Relaxed structures from a DFT study of Ge on Ga's site in free-standing monolayer GaTe

They can include metastable forms and reference structures, such as a clean host or a free molecule. Learned potentials proposed many of the starting structures, and made any amorphous part.

A slab (Ga71GeTe72, charge +2, net moment 1 μB), relaxed in r2SCAN+rVV10:
144
Lattice="24.3866 0 0 -12.1933 21.1194 0 0 0 21" pbc="T T F"
Te 8.131 2.343 8.041
Te 12.193 2.338 8.049
Te 16.255 2.343 8.038
Te 0 2.377 8.04
Te 4.081 2.356 7.992
Te 20.306 2.356 7.991
Te -2.036 5.88 8.012
Te 2.036 5.879 8.014
Te 6.095 5.87 8.041
Te 18.292 5.871 8.039
Te -4.071 9.386 8.04
Te 4.071 9.385 8.041
Te 16.265 9.391 8.05
Te -6.101 12.903 8.041
Te 6.102 12.902 8.042
Te 10.157 12.906 8.042
Te 14.23 12.906 8.042
Te -8.121 16.417 8.015
Te 8.122 16.417 8.015
Te 12.194 16.407 7.993
Te -10.135 19.93 8.041
Te -6.084 19.943 8.017
Te 6.085 19.943 8.014
Te 10.135 19.93 8.039
Te -2.031 19.952 8.042
Te 2.031 19.952 8.042
Te 10.154 5.862 8.085
Te 14.232 5.862 8.083
Te 0 9.384 8.055
Te 8.122 9.39 8.051
Te 12.193 9.393 8.086
Te -2.039 12.903 8.086
Te 2.04 12.902 8.087
Te -4.068 16.428 8.057
Te 0 16.434 8.088
Te 4.069 16.428 8.056
Ga 0 -0.001 9.141
Ga 4.101 0.026 9.263
Ga 8.129 -0.001 9.303
Ga 16.259 -0.001 9.301
Ga 20.286 0.025 9.262
Ga 2.073 3.541 9.262
Ga 6.102 3.522 9.292
Ga 10.162 3.501 9.311
Ga 14.226 3.501 9.309
Ga 18.284 3.523 9.29
Ga 22.313 3.542 9.261
Ga -4.063 7.041 9.301
Ga 0 7.028 9.29
Ga 4.063 7.041 9.302
Ga 8.113 7.049 9.311
Ga 12.193 7.038 9.31
Ga 16.273 7.049 9.309
Ga -2.041 10.54 9.309
Ga 2.041 10.54 9.31
Ga -6.092 10.562 9.315
Ga 6.092 10.563 9.316
Ga 10.145 10.569 9.311
Ga 14.242 10.568 9.31
Ga -8.127 14.08 9.303
Ga -4.086 14.082 9.311
Ga 0 14.079 9.31
Ga 4.087 14.082 9.31
Ga 8.128 14.08 9.304
Ga 12.193 14.073 9.293
Ga -6.108 17.605 9.293
Ga -2.046 17.617 9.311
Ga 2.047 17.617 9.31
Ga 6.109 17.606 9.292
Ga 10.165 17.554 9.265
Ga 14.223 17.554 9.265
Ga 0.001 21.115 9.315
Ge -0.001 -0.002 11.625
Ga 4.105 0.038 11.684
Ga 8.123 0.001 11.732
Ga 16.265 0.001 11.73
Ga 20.281 0.037 11.683
Ga 2.085 3.537 11.683
Ga 6.104 3.524 11.722
Ga 10.161 3.5 11.741
Ga 14.227 3.5 11.74
Ga 18.282 3.524 11.72
Ga 22.301 3.537 11.682
Ga -4.062 7.034 11.729
Ga 0 7.023 11.717
Ga 4.062 7.034 11.731
Ga 8.112 7.048 11.741
Ga 12.194 7.038 11.749
Ga 16.274 7.049 11.74
Ga -2.041 10.538 11.74
Ga 2.041 10.537 11.741
Ga -6.092 10.562 11.741
Ga 6.092 10.562 11.742
Ga 10.144 10.57 11.742
Ga 14.242 10.569 11.741
Ga -8.132 14.084 11.732
Ga -4.088 14.083 11.742
Ga 4.089 14.083 11.742
Ga 8.132 14.084 11.732
Ga 12.193 14.071 11.723
Ga 10.174 17.543 11.686
Ga 14.213 17.542 11.685
Ga -6.112 17.606 11.72
Ga -2.048 17.618 11.742
Ga 2.049 17.618 11.741
Ga 6.113 17.608 11.719
Ga 0.001 21.115 11.742
Ga 0 14.079 11.75
Te 0 2.314 12.887
Te -10.189 19.96 12.888
Te 10.188 19.961 12.889
Te 4.066 2.349 12.989
Te 8.12 2.343 12.996
Te 12.194 2.34 13.005
Te 16.268 2.343 12.995
Te 20.32 2.349 12.987
Te -2.023 5.846 12.99
Te 2.022 5.846 12.991
Te 6.088 5.86 12.994
Te 10.152 5.861 12.97
Te 14.235 5.861 12.97
Te 18.298 5.86 12.993
Te -4.066 9.373 13.007
Te 0 9.367 12.982
Te 4.066 9.374 13.008
Te 8.122 9.39 13.004
Te 12.193 9.396 12.969
Te 16.264 9.389 13.004
Te -6.108 12.91 13.008
Te -2.042 12.9 12.969
Te 2.043 12.9 12.969
Te 6.109 12.91 13.009
Te 10.162 12.916 12.996
Te 14.224 12.916 12.995
Te -8.142 16.444 12.994
Te -4.082 16.435 12.985
Te 0.001 16.438 12.968
Te 4.083 16.436 12.984
Te 8.143 16.444 12.994
Te 12.193 16.423 12.992
Te -6.12 19.947 12.991
Te 6.12 19.948 12.991
Te -2.041 19.955 13.008
Te 2.043 19.955 13.007

A slab (Ga71GeTe72, charge +1), relaxed in r2SCAN+rVV10:
144
Lattice="24.3866 0 0 -12.1933 21.1194 0 0 0 21" pbc="T T F"
Te 8.136 2.349 8.041
Te 12.193 2.348 8.042
Te 16.25 2.349 8.04
Te 4.08 2.356 8.005
Te 20.306 2.357 8.004
Te -2.035 5.883 8.023
Te 2.035 5.883 8.024
Te 6.101 5.873 8.041
Te 10.163 5.869 8.042
Te 14.224 5.869 8.042
Te 18.286 5.873 8.041
Te -4.066 9.391 8.045
Te 0 9.392 8.041
Te 4.066 9.391 8.045
Te 8.129 9.388 8.042
Te 12.193 9.386 8.042
Te 16.258 9.388 8.042
Te -6.095 12.906 8.044
Te -2.032 12.908 8.043
Te 2.032 12.908 8.043
Te 6.095 12.906 8.044
Te 10.158 12.901 8.041
Te 14.228 12.901 8.04
Te -8.12 16.42 8.027
Te -4.061 16.426 8.04
Te 0 16.427 8.043
Te 4.06 16.426 8.04
Te 8.118 16.419 8.026
Te 12.193 16.407 8.003
Te -6.084 19.944 8.025
Te -2.029 19.947 8.044
Te 2.029 19.947 8.044
Te 6.084 19.943 8.026
Te 0 2.379 8.06
Te -10.136 19.933 8.055
Te 10.137 19.934 8.056
Ga 0.001 0.002 9.162
Ga 4.104 0.025 9.275
Ga 8.137 0.004 9.3
Ga 12.193 0.005 9.307
Ga 16.249 0.004 9.3
Ga 20.282 0.026 9.274
Ga 2.076 3.547 9.274
Ga 6.109 3.528 9.293
Ga 10.167 3.526 9.305
Ga 14.219 3.526 9.305
Ga 18.277 3.528 9.293
Ga 22.31 3.548 9.273
Ga -4.07 7.047 9.3
Ga 0 7.048 9.294
Ga 4.07 7.047 9.3
Ga 8.136 7.044 9.305
Ga 12.193 7.041 9.306
Ga 16.251 7.044 9.304
Ga -2.033 10.564 9.305
Ga 2.033 10.564 9.305
Ga 6.1 10.56 9.307
Ga 10.162 10.553 9.305
Ga 14.225 10.553 9.305
Ga 18.287 10.56 9.307
Ga -8.127 14.073 9.3
Ga -4.063 14.079 9.305
Ga 0 14.081 9.306
Ga 4.063 14.079 9.305
Ga 8.127 14.073 9.301
Ga 12.193 14.065 9.294
Ga -6.09 17.599 9.294
Ga -2.03 17.6 9.305
Ga 2.029 17.6 9.305
Ga 6.09 17.597 9.295
Ga 10.162 17.553 9.271
Ga 14.222 17.554 9.274
Ge 0.002 -0.001 11.644
Ga 4.112 0.04 11.696
Ga 8.133 0.006 11.728
Ga 12.194 0.005 11.734
Ga 16.254 0.006 11.728
Ga 20.277 0.04 11.695
Ga 2.088 3.545 11.695
Ga 6.112 3.53 11.722
Ga 10.167 3.526 11.732
Ga 14.219 3.526 11.731
Ga 18.274 3.529 11.722
Ga 22.298 3.545 11.694
Ga 0 7.045 11.72
Ga 4.07 7.042 11.729
Ga 8.135 7.045 11.732
Ga 12.193 7.041 11.733
Ga 16.251 7.044 11.731
Ga 20.318 7.042 11.728
Ga -2.033 10.563 11.731
Ga 2.033 10.562 11.731
Ga 6.1 10.56 11.734
Ga 10.161 10.554 11.732
Ga 14.225 10.554 11.731
Ga 18.287 10.56 11.734
Ga -4.064 14.08 11.731
Ga 0 14.081 11.733
Ga 4.064 14.08 11.732
Ga 8.131 14.076 11.729
Ga 12.194 14.063 11.723
Ga 16.256 14.075 11.728
Ga 10.171 17.542 11.692
Ga 14.214 17.543 11.696
Ga -6.093 17.599 11.72
Ga -2.031 17.601 11.731
Ga 2.031 17.601 11.731
Ga 6.093 17.599 11.72
Te 0 2.32 12.896
Te -10.184 19.962 12.902
Te 10.186 19.96 12.899
Te 8.13 2.349 12.989
Te 12.193 2.349 12.997
Te 16.257 2.35 12.989
Te 4.073 2.354 12.994
Te 20.314 2.354 12.993
Te -2.023 5.858 12.99
Te 2.024 5.858 12.989
Te 6.098 5.868 12.989
Te 10.162 5.868 12.996
Te 14.225 5.868 12.996
Te 18.289 5.867 12.988
Te -4.063 9.384 12.992
Te 0 9.382 12.989
Te 4.063 9.384 12.992
Te 8.13 9.387 12.997
Te 12.193 9.387 12.995
Te 16.257 9.387 12.997
Te -6.099 12.912 12.993
Te -2.033 12.908 12.995
Te 2.033 12.908 12.994
Te 6.099 12.912 12.993
Te 10.162 12.906 12.989
Te 14.225 12.906 12.989
Te -8.135 16.441 12.986
Te -4.069 16.431 12.99
Te 0 16.428 12.994
Te 4.069 16.431 12.991
Te 8.135 16.441 12.986
Te 12.192 16.418 12.994
Te -6.109 19.946 12.989
Te -2.036 19.948 12.993
Te 2.037 19.948 12.993
Te 6.111 19.946 12.987

A slab (Ga71GeTe72, net moment 1 μB), relaxed in r2SCAN+rVV10:
144
Lattice="24.3866 0 0 -12.1933 21.1194 0 0 0 21" pbc="T T F"
Te 4.069 2.346 8.013
Te 8.132 2.348 8.008
Te 12.194 2.347 8.012
Te 16.257 2.348 8.011
Te 20.319 2.344 8.02
Te 0 2.389 7.965
Te -2.035 5.87 8.009
Te 2.036 5.872 8.007
Te 6.1 5.868 8.009
Te 10.162 5.867 8.012
Te 14.226 5.867 8.013
Te 18.288 5.867 8.012
Te -4.066 9.388 8.014
Te 0 9.387 8.015
Te 4.066 9.389 8.012
Te 8.13 9.387 8.014
Te 12.194 9.387 8.013
Te 16.258 9.387 8.015
Te -6.096 12.905 8.013
Te -2.033 12.904 8.014
Te 2.033 12.905 8.014
Te 6.097 12.906 8.012
Te 10.163 12.906 8.013
Te 14.224 12.906 8.013
Te -8.13 16.426 8.015
Te -4.064 16.424 8.015
Te 0.001 16.425 8.013
Te 4.065 16.425 8.017
Te 8.131 16.428 8.019
Te 12.192 16.427 8.027
Te -10.138 19.934 7.987
Te -6.091 19.945 8.009
Te -2.029 19.945 8.008
Te 2.031 19.945 8.009
Te 6.096 19.945 8.016
Te 10.145 19.938 8
Ga 0.009 0.024 9.213
Ga 8.134 0.001 9.27
Ga 12.194 -0.001 9.27
Ga 16.254 0.001 9.273
Ga -2.029 3.523 9.259
Ga 2.031 3.524 9.255
Ga 6.103 3.523 9.27
Ga 10.162 3.521 9.271
Ga 14.226 3.521 9.272
Ga 18.284 3.522 9.274
Ga -4.067 7.041 9.274
Ga 0 7.038 9.268
Ga 4.068 7.042 9.272
Ga 8.131 7.04 9.272
Ga 12.194 7.04 9.273
Ga 16.257 7.04 9.273
Ga -6.096 10.56 9.275
Ga -2.033 10.559 9.274
Ga 2.034 10.559 9.274
Ga 6.097 10.561 9.273
Ga 10.162 10.56 9.273
Ga 14.225 10.56 9.273
Ga -8.129 14.077 9.274
Ga -4.065 14.077 9.274
Ga 0 14.078 9.273
Ga 4.065 14.077 9.274
Ga 8.129 14.077 9.275
Ga 12.193 14.074 9.277
Ga -10.158 17.603 9.272
Ga -6.096 17.6 9.271
Ga -2.031 17.6 9.271
Ga 2.031 17.6 9.273
Ga 6.097 17.6 9.276
Ga 10.158 17.604 9.279
Ga -8.124 21.115 9.263
Ga 8.128 21.115 9.274
Ga 4.081 0.001 11.69
Ga 8.138 -0.002 11.697
Ga 12.193 -0.001 11.696
Ga 2.042 3.519 11.681
Ga 6.106 3.524 11.696
Ga 10.163 3.52 11.697
Ga 14.225 3.52 11.698
Ga 18.281 3.523 11.7
Ga 22.347 3.518 11.686
Ga -4.066 7.039 11.702
Ga 0.001 7.034 11.695
Ga 4.067 7.04 11.699
Ga 8.131 7.04 11.698
Ga 12.194 7.04 11.699
Ga 16.257 7.04 11.699
Ga -6.095 10.557 11.701
Ga -2.034 10.557 11.701
Ga 2.034 10.557 11.7
Ga 6.095 10.557 11.7
Ga 10.162 10.56 11.699
Ga 14.226 10.56 11.7
Ga -8.125 14.075 11.702
Ga -4.065 14.076 11.7
Ga 0 14.077 11.7
Ga 4.064 14.076 11.701
Ga 8.123 14.073 11.703
Ga 12.193 14.073 11.704
Ga -10.155 17.592 11.7
Ga -6.097 17.601 11.698
Ga -2.031 17.6 11.698
Ga 2.03 17.6 11.699
Ga 6.096 17.599 11.703
Ga 10.151 17.59 11.707
Ga 4.054 21.117 11.7
Ga 8.111 21.117 11.701
Ge 12.184 21.09 11.767
Te 4.069 2.348 12.947
Te 8.133 2.347 12.957
Te 12.193 2.346 12.955
Te 16.254 2.346 12.96
Te 20.32 2.348 12.952
Te 0.003 2.395 12.984
Te -2.03 5.856 12.954
Te 2.033 5.856 12.952
Te 6.101 5.866 12.959
Te 10.162 5.866 12.957
Te 14.225 5.866 12.958
Te 18.286 5.866 12.962
Te -4.065 9.385 12.962
Te 0 9.38 12.956
Te 4.065 9.385 12.961
Te 8.13 9.386 12.957
Te 12.193 9.387 12.958
Te 16.257 9.386 12.958
Te -6.093 12.901 12.962
Te -2.032 12.904 12.96
Te 2.031 12.903 12.96
Te 6.092 12.899 12.962
Te 10.161 12.903 12.963
Te 14.226 12.904 12.963
Te -8.127 16.424 12.96
Te -4.065 16.426 12.955
Te -0.001 16.425 12.958
Te 4.062 16.425 12.957
Te 8.124 16.419 12.964
Te 12.194 16.426 12.957
Te -10.078 19.909 13.014
Te -6.091 19.949 12.956
Te -2.027 19.945 12.959
Te 2.024 19.945 12.961
Te 6.086 19.947 12.962
Te 10.063 19.897 13.035

A slab (Ga71GeTe72, net moment 1 μB), relaxed in r2SCAN+rVV10:
144
Lattice="24.3866 0 0 -12.1933 21.1194 0 0 0 21" pbc="T T F"
Te 4.064 2.349 8.021
Te 8.129 2.349 8.009
Te 12.193 2.348 8.009
Te 16.257 2.35 8.006
Te 20.323 2.35 8.017
Te 0 2.371 7.992
Te -2.032 5.867 8.009
Te 2.033 5.867 8.01
Te 6.098 5.866 8.007
Te 10.161 5.867 8.008
Te 14.225 5.867 8.006
Te 18.288 5.867 8.005
Te -4.065 9.389 8.003
Te 0 9.387 8.009
Te 4.065 9.388 8.004
Te 8.129 9.387 8.007
Te 12.193 9.386 8.006
Te 16.258 9.387 8.006
Te -6.096 12.906 8.004
Te -2.033 12.908 8.005
Te 2.033 12.907 8.004
Te 6.096 12.905 8.002
Te 10.162 12.905 8.004
Te 14.225 12.905 8.004
Te -8.128 16.424 8.006
Te -4.065 16.428 8.009
Te 0 16.429 8.005
Te 4.064 16.428 8.007
Te 8.127 16.424 8.003
Te 12.194 16.424 8.012
Te -10.132 19.931 7.98
Te -6.095 19.949 8.01
Te -2.031 19.948 8.007
Te 2.03 19.948 8.005
Te 6.095 19.949 8.006
Te 10.133 19.931 7.977
Ga 12.194 21.109 9.211
Ga 8.131 0.002 9.27
Ga 12.193 0.001 9.268
Ga 16.255 0.002 9.267
Ga -2.029 3.524 9.269
Ga 2.029 3.524 9.27
Ga 6.102 3.524 9.272
Ga 10.161 3.522 9.269
Ga 14.226 3.522 9.267
Ga 18.285 3.524 9.269
Ga -4.067 7.043 9.266
Ga 0 7.041 9.268
Ga 4.067 7.043 9.268
Ga 8.129 7.04 9.267
Ga 12.193 7.041 9.267
Ga 16.257 7.04 9.265
Ga -6.096 10.561 9.264
Ga -2.034 10.562 9.265
Ga 2.035 10.561 9.264
Ga 6.096 10.561 9.264
Ga 10.162 10.56 9.265
Ga 14.225 10.56 9.265
Ga -8.128 14.077 9.266
Ga -4.065 14.079 9.265
Ga 0 14.081 9.264
Ga 4.065 14.079 9.263
Ga 8.128 14.077 9.265
Ga 12.193 14.073 9.267
Ga -10.157 17.599 9.262
Ga -6.098 17.601 9.267
Ga -2.031 17.602 9.266
Ga 2.031 17.602 9.265
Ga 6.098 17.601 9.263
Ga 10.157 17.599 9.258
Ga -8.128 21.117 9.267
Ga 8.128 21.116 9.263
Ga 4.073 0.004 11.694
Ga 8.133 0.001 11.698
Ga 12.193 0.001 11.694
Ga 16.254 0.001 11.695
Ga 20.314 0.004 11.69
Ga -2.038 3.534 11.697
Ga 2.038 3.535 11.698
Ga 6.104 3.526 11.699
Ga 10.161 3.522 11.695
Ga 14.225 3.522 11.693
Ga 18.283 3.526 11.695
Ga -4.067 7.049 11.694
Ga 0 7.041 11.695
Ga 4.067 7.049 11.696
Ga 8.13 7.041 11.694
Ga 12.193 7.041 11.694
Ga 16.257 7.041 11.691
Ga -6.097 10.563 11.691
Ga -2.035 10.563 11.691
Ga 2.035 10.563 11.691
Ga 6.097 10.563 11.691
Ga 10.161 10.56 11.692
Ga 14.225 10.559 11.691
Ga -8.126 14.077 11.694
Ga -4.066 14.08 11.692
Ga 0 14.082 11.69
Ga 4.066 14.08 11.69
Ga 8.126 14.077 11.693
Ga 12.194 14.071 11.693
Ga -6.099 17.602 11.693
Ga -2.031 17.603 11.693
Ga 2.031 17.603 11.691
Ga 6.099 17.602 11.69
Ga 10.159 17.589 11.684
Ga 14.227 17.59 11.689
Ge 0.001 0.016 11.765
Te 20.32 2.35 12.95
Te 0 9.39 12.948
Te 16.258 9.388 12.95
Te 2.033 12.909 12.95
Te -4.066 16.428 12.949
Te 4.066 16.429 12.947
Te 8.131 16.426 12.95
Te 12.193 16.423 12.947
Te 8.132 2.35 12.958
Te 12.194 2.348 12.952
Te 16.255 2.35 12.955
Te 0 2.449 13.023
Te 4.066 2.35 12.953
Te -2.037 5.875 12.955
Te 2.036 5.875 12.956
Te 6.099 5.871 12.957
Te 10.161 5.868 12.953
Te 14.226 5.868 12.952
Te 18.288 5.87 12.954
Te -4.067 9.395 12.954
Te 4.067 9.395 12.954
Te 8.129 9.389 12.95
Te 12.193 9.388 12.952
Te -6.095 12.905 12.954
Te -2.032 12.909 12.95
Te 6.095 12.905 12.953
Te 10.161 12.904 12.953
Te 14.226 12.904 12.954
Te -8.131 16.425 12.952
Te 0.001 16.428 12.951
Te -10.099 19.907 13.002
Te -6.097 19.948 12.956
Te -2.028 19.947 12.956
Te 2.029 19.947 12.955
Te 6.097 19.948 12.952
Te 10.098 19.906 12.998

A slab (Ga71GeTe72, charge +1), relaxed in HSE06:
144
Lattice="24.5458 0 0 -12.2729 21.2573 0 0 0 21" pbc="T T F"
Te 4.108 2.371 7.998
Te 8.19 2.363 8.035
Te 12.273 2.362 8.037
Te 16.356 2.363 8.034
Te 20.437 2.372 7.997
Te -2.048 5.919 8.017
Te 2.049 5.919 8.019
Te 6.141 5.911 8.035
Te 10.229 5.906 8.037
Te 14.317 5.906 8.037
Te 18.405 5.911 8.035
Te 8.182 9.448 8.037
Te 12.273 9.446 8.037
Te 16.364 9.448 8.037
Te -4.092 9.451 8.04
Te 0 9.452 8.035
Te 4.093 9.451 8.039
Te -6.135 12.988 8.039
Te -2.045 12.991 8.038
Te 2.045 12.991 8.038
Te 6.135 12.988 8.039
Te 10.225 12.983 8.035
Te 14.322 12.984 8.035
Te -8.173 16.526 8.021
Te -4.088 16.531 8.036
Te 0 16.532 8.038
Te 4.087 16.531 8.035
Te 8.171 16.524 8.019
Te 12.273 16.512 7.998
Te -10.203 20.062 8.049
Te -6.124 20.073 8.019
Te -2.042 20.076 8.039
Te 2.042 20.076 8.039
Te 6.124 20.072 8.019
Te 10.204 20.063 8.049
Te 0 2.391 8.051
Ga 0.001 0.001 9.144
Ga 4.131 0.024 9.259
Ga 8.19 0.003 9.287
Ga 12.273 0.004 9.295
Ga 16.356 0.003 9.287
Ga 20.413 0.025 9.258
Ga 10.234 3.547 9.292
Ga 14.312 3.547 9.292
Ga 2.089 3.567 9.258
Ga 6.151 3.551 9.279
Ga 18.395 3.551 9.279
Ga 22.456 3.568 9.257
Ga 0 7.093 9.28
Ga 4.098 7.092 9.288
Ga 8.189 7.089 9.292
Ga 12.273 7.086 9.293
Ga 16.357 7.089 9.292
Ga 20.449 7.091 9.287
Ga -2.046 10.632 9.293
Ga 2.046 10.632 9.292
Ga 6.14 10.627 9.295
Ga 10.228 10.62 9.292
Ga 14.318 10.621 9.292
Ga 18.406 10.627 9.295
Ga -4.089 14.169 9.293
Ga 0 14.171 9.294
Ga 4.089 14.17 9.292
Ga 8.18 14.163 9.288
Ga 12.273 14.153 9.281
Ga 16.366 14.164 9.288
Ga -6.131 17.712 9.281
Ga -2.043 17.713 9.292
Ga 2.043 17.714 9.292
Ga 6.13 17.711 9.281
Ga 10.228 17.666 9.256
Ga 14.315 17.666 9.261
Ge 0.001 -0.001 11.65
Ga 4.139 0.04 11.706
Ga 8.186 0.005 11.741
Ga 12.274 0.004 11.747
Ga 16.361 0.005 11.741
Ga 20.41 0.039 11.705
Ga 10.234 3.547 11.745
Ga 14.312 3.547 11.744
Ga 2.102 3.563 11.705
Ga 6.154 3.553 11.734
Ga 18.392 3.552 11.734
Ga 22.444 3.563 11.704
Ga 0 7.089 11.732
Ga 4.097 7.086 11.742
Ga 8.189 7.089 11.744
Ga 12.273 7.086 11.746
Ga 16.357 7.089 11.745
Ga 20.45 7.085 11.742
Ga -2.046 10.629 11.745
Ga 2.046 10.629 11.745
Ga 6.14 10.627 11.747
Ga 10.228 10.621 11.745
Ga 14.318 10.621 11.745
Ga 18.406 10.627 11.748
Ga -4.091 14.17 11.745
Ga 0 14.171 11.746
Ga 4.091 14.17 11.745
Ga 8.185 14.166 11.742
Ga 12.273 14.152 11.736
Ga 16.361 14.166 11.742
Ga -6.133 17.713 11.733
Ga -2.044 17.714 11.745
Ga 2.044 17.715 11.745
Ga 6.134 17.713 11.733
Ga 10.239 17.655 11.702
Ga 14.306 17.656 11.707
Te 0 2.322 12.897
Te -10.26 20.097 12.9
Te 10.262 20.095 12.897
Te 4.1 2.368 12.997
Te 8.183 2.363 12.995
Te 12.273 2.363 13.003
Te 16.363 2.363 12.995
Te 20.447 2.367 12.996
Te -2.036 5.891 12.993
Te 2.037 5.892 12.992
Te 6.138 5.904 12.995
Te 10.228 5.905 13.002
Te 14.318 5.905 13.002
Te 18.408 5.904 12.995
Te -4.089 9.443 12.998
Te 0 9.44 12.995
Te 4.089 9.443 12.999
Te 8.183 9.447 13.003
Te 12.273 9.447 13.002
Te 16.363 9.447 13.003
Te -6.139 12.995 12.999
Te -2.046 12.99 13
Te 2.046 12.99 13
Te 6.139 12.995 12.999
Te 10.229 12.989 12.996
Te 14.318 12.989 12.996
Te -8.189 16.548 12.993
Te -4.097 16.537 12.996
Te 0 16.534 13
Te 4.097 16.537 12.996
Te 8.19 16.549 12.991
Te 12.271 16.524 12.998
Te -6.151 20.075 12.993
Te -2.05 20.077 12.998
Te 2.051 20.077 12.998
Te 6.153 20.076 12.992

A slab (Ga71GeTe72, charge -1), relaxed in r2SCAN+rVV10:
144
Lattice="24.3866 0 0 -12.1933 21.1194 0 0 0 21" pbc="T T F"
Te -0.009 2.475 7.6
Te -10.057 19.88 7.603
Te 4.071 2.353 7.756
Te 8.153 2.352 7.794
Te -2.05 5.87 7.832
Te 2.052 5.919 7.778
Te 6.111 5.888 7.794
Te 10.177 5.878 7.835
Te -0.002 9.406 7.826
Te 4.081 9.423 7.824
Te -2.029 12.91 7.847
Te -8.137 16.413 7.83
Te -4.05 16.418 7.826
Te -6.042 19.94 7.776
Te -1.993 19.945 7.824
Te 12.217 2.348 7.852
Te 16.278 2.341 7.884
Te 18.295 5.848 7.874
Te 14.237 5.866 7.866
Te -4.071 9.388 7.855
Te 8.139 9.41 7.851
Te 12.197 9.4 7.865
Te 16.257 9.388 7.871
Te -6.101 12.904 7.855
Te 2.047 12.926 7.861
Te 6.114 12.946 7.872
Te 10.164 12.93 7.883
Te 14.21 12.924 7.872
Te 0.023 16.432 7.861
Te 4.1 16.449 7.913
Te 2.074 19.945 7.873
Te 20.323 2.278 7.971
Te 8.183 16.498 8.014
Te 12.132 16.467 7.97
Te 6.183 19.961 8.014
Te 10.288 20.023 7.988
Ga 1.996 3.53 8.962
Ga 6.097 3.523 9.025
Ga -8.137 21.087 8.962
Ga 8.152 0.002 9.056
Ga 0.338 0.2 9.07
Ga -1.975 3.501 9.066
Ga 10.167 3.523 9.081
Ga 14.243 3.517 9.125
Ga -4.059 7.038 9.116
Ga 0.003 7.042 9.057
Ga 8.133 7.047 9.081
Ga 12.201 7.047 9.111
Ga 16.27 7.036 9.126
Ga 4.075 7.062 9.057
Ga -6.093 10.564 9.12
Ga -2.032 10.562 9.101
Ga 2.037 10.566 9.092
Ga 6.104 10.587 9.104
Ga 10.165 10.581 9.124
Ga 14.226 10.576 9.125
Ga -8.129 14.089 9.114
Ga -4.064 14.082 9.1
Ga 0.003 14.084 9.111
Ga 4.076 14.093 9.142
Ga -6.095 17.604 9.056
Ga -2.026 17.603 9.092
Ga 2.047 17.606 9.142
Ga -10.15 17.662 9.065
Ga 0.026 21.116 9.105
Ga 16.283 0.005 9.171
Ga 18.301 3.511 9.164
Ga 8.144 14.103 9.169
Ga 12.189 14.098 9.163
Ga 6.109 17.609 9.239
Ga 10.188 17.739 9.323
Ga 8.26 21.077 9.323
Ga 1.988 3.468 11.394
Ga 6.091 3.519 11.449
Ga -8.196 21.111 11.393
Ga 8.112 0.003 11.481
Ga -1.996 3.479 11.501
Ga 10.155 3.521 11.508
Ga 0.003 7.027 11.483
Ga 4.056 7.027 11.482
Ga 8.124 7.038 11.507
Ga 12.195 7.044 11.536
Ga 20.327 7.024 11.542
Ga 2.027 10.549 11.518
Ga 6.08 10.549 11.53
Ga -6.095 10.563 11.546
Ga -2.034 10.553 11.527
Ga -4.073 14.084 11.527
Ga -0.01 14.076 11.537
Ga 16.245 14.095 11.541
Ga -6.108 17.612 11.482
Ga -2.046 17.604 11.518
Ga -10.18 17.653 11.5
Ge 11.966 20.986 11.521
Ga -0.02 21.114 11.531
Ga 14.233 3.517 11.552
Ga 18.296 3.503 11.587
Ga 16.267 7.036 11.553
Ga 10.16 10.571 11.551
Ga 14.225 10.574 11.552
Ga 4.056 14.073 11.569
Ga 8.099 14.059 11.591
Ga 12.179 14.098 11.586
Ga 2.02 17.599 11.57
Ga 4.029 21.108 11.592
Ga 6.082 17.594 11.665
Ga 10.092 17.705 11.775
Ga 8.183 21.011 11.775
Te 0.033 2.298 12.741
Te 4.045 2.338 12.653
Te 8.108 2.351 12.739
Te 2.03 5.815 12.698
Te 6.087 5.85 12.739
Te -10.185 20.001 12.74
Te -6.143 19.973 12.697
Te 12.176 2.348 12.782
Te 16.243 2.35 12.84
Te 20.355 2.364 12.821
Te -2.006 5.841 12.756
Te 10.152 5.864 12.772
Te 14.222 5.87 12.801
Te 18.294 5.87 12.821
Te -4.059 9.381 12.795
Te 0 9.364 12.766
Te 4.051 9.357 12.771
Te 8.12 9.374 12.78
Te 12.192 9.386 12.8
Te 16.258 9.39 12.802
Te -6.101 12.917 12.794
Te -2.044 12.902 12.786
Te 2.012 12.885 12.795
Te 6.066 12.862 12.827
Te 10.155 12.896 12.838
Te 14.228 12.913 12.819
Te -4.086 16.44 12.765
Te -0.031 16.422 12.795
Te -8.14 16.464 12.756
Te 12.222 16.451 12.821
Te 1.976 19.945 12.828
Te -2.066 19.952 12.771
Te 8.085 16.348 12.901
Te 4.018 16.402 12.858
Te 6.004 19.95 12.902
Te 9.805 19.744 13.4
